Relaxed structures: F-43m GaP(111)B on P-3m1 SnS2(0001)

4 cells of GaP(111)B on 4 of SnS2(0001), with [1-10] along [11-20]; the film is strained by −4.7% and −4.7% in the plane and +2.4% along its normal. The learned potential PET-MAD placed the film on the substrate, for up to three pairs of terminations. DFT then relaxed up to 6 Å on each side of the interface, with the rest of the substrate held and the rest of the film rigid, and the same atoms of each slab alone.

The strained slab of F-43m GaP(111)B alone (32 Ga and 32 P atoms), relaxed in r2SCAN+rVV10:
64
Lattice="7.3279 0 0 -3.6639 6.3461 0 0 0 38.4" pbc="T T F"
Ga 1.841 1.073 7.285
P -1.819 3.186 8.249
P 0.102 0.066 8.51
P 3.584 0.066 8.506
P 1.844 3.083 8.51
Ga 1.842 5.303 9.018
Ga -0.122 2.206 9.422
Ga 3.81 2.206 9.42
Ga -1.82 5.147 9.42
P 1.845 5.3 11.505
P 0.005 2.131 11.738
P 3.685 2.131 11.737
P -1.819 5.29 11.737
Ga 5.509 1.027 12.541
Ga 0.05 4.263 12.541
Ga 3.642 4.262 12.541
Ga 1.846 1.068 12.55
P 1.847 1.065 14.888
P 5.511 1.065 14.888
P 0.015 4.238 14.888
P 3.679 4.238 14.888
Ga 0.015 0.008 15.755
Ga 3.679 0.008 15.755
Ga -1.817 3.181 15.755
Ga 1.847 3.181 15.755
P 0.015 0.008 18.099
P 3.679 0.008 18.099
P -1.817 3.181 18.099
P 1.847 3.181 18.099
Ga 0.015 2.123 18.966
Ga 3.679 2.123 18.966
Ga -1.817 5.296 18.966
Ga 1.847 5.296 18.966
P 0.015 2.123 21.311
P 3.679 2.123 21.311
P -1.817 5.296 21.311
P 1.847 5.296 21.311
Ga 1.847 1.065 22.178
Ga 5.511 1.065 22.178
Ga 0.015 4.239 22.178
Ga 3.679 4.239 22.178
P 1.847 1.065 24.522
P 5.511 1.065 24.522
P 0.015 4.238 24.522
P 3.679 4.238 24.522
Ga 0.015 0.008 25.389
Ga 3.679 0.008 25.389
Ga -1.817 3.181 25.389
Ga 1.847 3.181 25.389
P -1.825 3.19 27.713
P 1.862 3.189 27.713
P -3.647 6.342 27.713
P 3.68 0.009 27.753
Ga 0.02 2.126 28.52
Ga 3.683 2.139 28.631
Ga -1.827 5.291 28.633
Ga 1.861 5.292 28.633
P 0.018 2.123 30.909
P 3.681 2.457 31.008
P -2.103 5.132 31.01
P 2.134 5.131 31.01
Ga 1.989 0.985 31.138
Ga 5.375 0.987 31.136
Ga 0.015 4.401 31.135

The interface (32 Ga, 32 P, 32 S and 16 Sn atoms), relaxed in r2SCAN+rVV10:
112
Lattice="7.3279 0 0 -3.6639 6.3461 0 0 0 61.44" pbc="T T F"
S 1.834 1.06 6.781
S 5.498 1.06 6.781
S 0.002 4.234 6.781
S 3.666 4.234 6.781
Sn 0.002 0.003 8.246
Sn 3.666 0.003 8.246
Sn -1.83 3.176 8.246
Sn 1.834 3.176 8.246
S 0 2.118 9.709
S 3.664 2.118 9.709
S -1.832 5.291 9.709
S 1.832 5.291 9.709
S 1.832 1.058 12.706
S 5.496 1.058 12.706
S 0 4.231 12.706
S 3.664 4.231 12.706
Sn 0 0 14.17
Sn 3.664 0 14.17
Sn -1.832 3.173 14.17
Sn 1.832 3.173 14.17
S 0 2.115 15.634
S 3.664 2.115 15.634
S -1.832 5.288 15.634
S 1.832 5.288 15.634
S 1.832 1.058 18.634
S 5.496 1.058 18.634
S 0 4.231 18.634
S 3.664 4.231 18.634
Sn 0 0 20.098
Sn 3.664 0 20.098
Sn -1.832 3.173 20.098
Sn 1.832 3.173 20.098
S 0 2.115 21.562
S 3.664 2.115 21.562
S -1.832 5.288 21.562
S 1.832 5.288 21.562
S 5.436 0.913 24.479
S 0.025 4.232 24.478
S 3.544 4.218 24.467
S 1.872 1.037 24.655
Sn 5.412 3.104 25.779
Sn 1.763 3.212 26.018
Sn 0.025 6.23 26.045
Sn 3.608 6.294 26.018
S 1.776 5.238 27.639
S 3.562 2.029 27.651
S -0.075 2.153 27.652
S -1.815 5.189 27.658
P 0.472 2.186 29.727
P 4.037 2.232 29.722
P -1.45 5.518 29.747
Ga 2.27 3.711 30.417
Ga 0.763 6.306 30.402
Ga -1.385 3.331 30.466
Ga 3.684 6.252 30.487
P 0.324 0.109 32.812
P 3.995 0.094 32.756
P -1.518 3.273 32.808
P 2.15 3.292 32.764
Ga 2.174 1.171 33.638
Ga 5.809 1.148 33.682
Ga 0.327 4.341 33.676
Ga 3.971 4.339 33.682
P 2.156 1.164 36.01
P 5.82 1.164 36.01
P 0.324 4.337 36.01
P 3.989 4.337 36.01
Ga 0.324 2.221 36.877
Ga 3.988 2.221 36.877
Ga -1.508 5.395 36.877
Ga 2.156 5.395 36.877
P 0.324 2.221 39.221
P 3.989 2.221 39.221
P -1.508 5.394 39.221
P 2.156 5.394 39.221
Ga 0.324 0.106 40.088
Ga 3.988 0.106 40.088
Ga -1.508 3.279 40.088
Ga 2.156 3.279 40.088
P 0.324 0.106 42.432
P 3.989 0.106 42.432
P -1.508 3.279 42.432
P 2.156 3.279 42.432
Ga 2.156 1.164 43.3
Ga 5.82 1.164 43.3
Ga 0.324 4.337 43.3
Ga 3.988 4.337 43.3
P 2.156 1.164 45.644
P 5.82 1.164 45.644
P 0.324 4.337 45.644
P 3.989 4.337 45.644
Ga 0.324 2.221 46.511
Ga 3.988 2.221 46.511
Ga -1.508 5.395 46.511
Ga 2.156 5.395 46.511
P 0.249 2.181 48.839
P 4.059 2.182 48.839
P 2.156 5.484 48.839
P -1.507 5.396 48.892
Ga 2.154 3.283 49.321
Ga 0.351 0.094 49.832
Ga 3.96 0.094 49.833
Ga -1.509 3.313 49.833
P 2.156 3.276 51.531
P 0.411 0.054 52.277
P 3.892 0.052 52.276
P -1.506 3.388 52.277
Ga 5.813 1.165 52.494
Ga 2.152 1.51 53.008
Ga 0.629 4.165 53.005
Ga 3.688 4.164 53
P 2.161 3.281 54.689

The strained slab of F-43m GaP(111)B alone (32 Ga and 32 P atoms), relaxed in r2SCAN+rVV10:
64
Lattice="7.3279 0 0 -3.6639 6.3461 0 0 0 38.4" pbc="T T F"
P 4.053 2.25 6.582
P 0.234 2.25 6.581
P -1.519 5.291 6.581
Ga 0.657 0.29 7.645
Ga 3.632 0.29 7.647
Ga 2.143 2.865 7.644
Ga -1.52 3.264 7.69
P 0.281 0.074 9.958
P 4.005 0.075 9.959
P -1.521 3.265 10.01
P 2.143 3.3 9.957
Ga 2.143 1.15 10.811
Ga 5.808 1.162 10.847
Ga 0.301 4.316 10.848
Ga 3.986 4.316 10.847
P 2.141 1.151 13.183
P 5.804 1.151 13.183
P 0.309 4.324 13.183
P 3.973 4.324 13.183
Ga 0.308 2.209 14.05
Ga 3.972 2.209 14.05
Ga -1.524 5.382 14.05
Ga 2.14 5.382 14.05
P 0.309 2.209 16.395
P 3.973 2.209 16.395
P -1.523 5.382 16.395
P 2.141 5.382 16.395
Ga 0.308 0.094 17.262
Ga 3.972 0.094 17.262
Ga -1.524 3.267 17.262
Ga 2.14 3.267 17.262
P 0.309 0.093 19.606
P 3.973 0.093 19.606
P -1.523 3.267 19.606
P 2.141 3.267 19.606
Ga 2.14 1.151 20.473
Ga 5.804 1.151 20.473
Ga 0.308 4.324 20.473
Ga 3.972 4.324 20.473
P 2.141 1.151 22.817
P 5.804 1.151 22.817
P 0.309 4.324 22.817
P 3.973 4.324 22.817
Ga 0.308 2.209 23.684
Ga 3.972 2.209 23.684
Ga -1.524 5.382 23.684
Ga 2.14 5.382 23.684
P 0.233 2.169 26.012
P 4.043 2.17 26.013
P 2.14 5.471 26.013
P -1.523 5.383 26.065
Ga 2.139 3.271 26.494
Ga 0.335 0.082 27.006
Ga 3.944 0.081 27.006
Ga -1.525 3.301 27.006
P 2.14 3.263 28.704
P 3.876 0.04 29.449
P 0.395 0.042 29.451
P -1.521 3.375 29.45
Ga 5.797 1.152 29.667
Ga 2.136 1.498 30.182
Ga 0.613 4.152 30.178
Ga 3.672 4.151 30.173
P 2.145 3.268 31.862
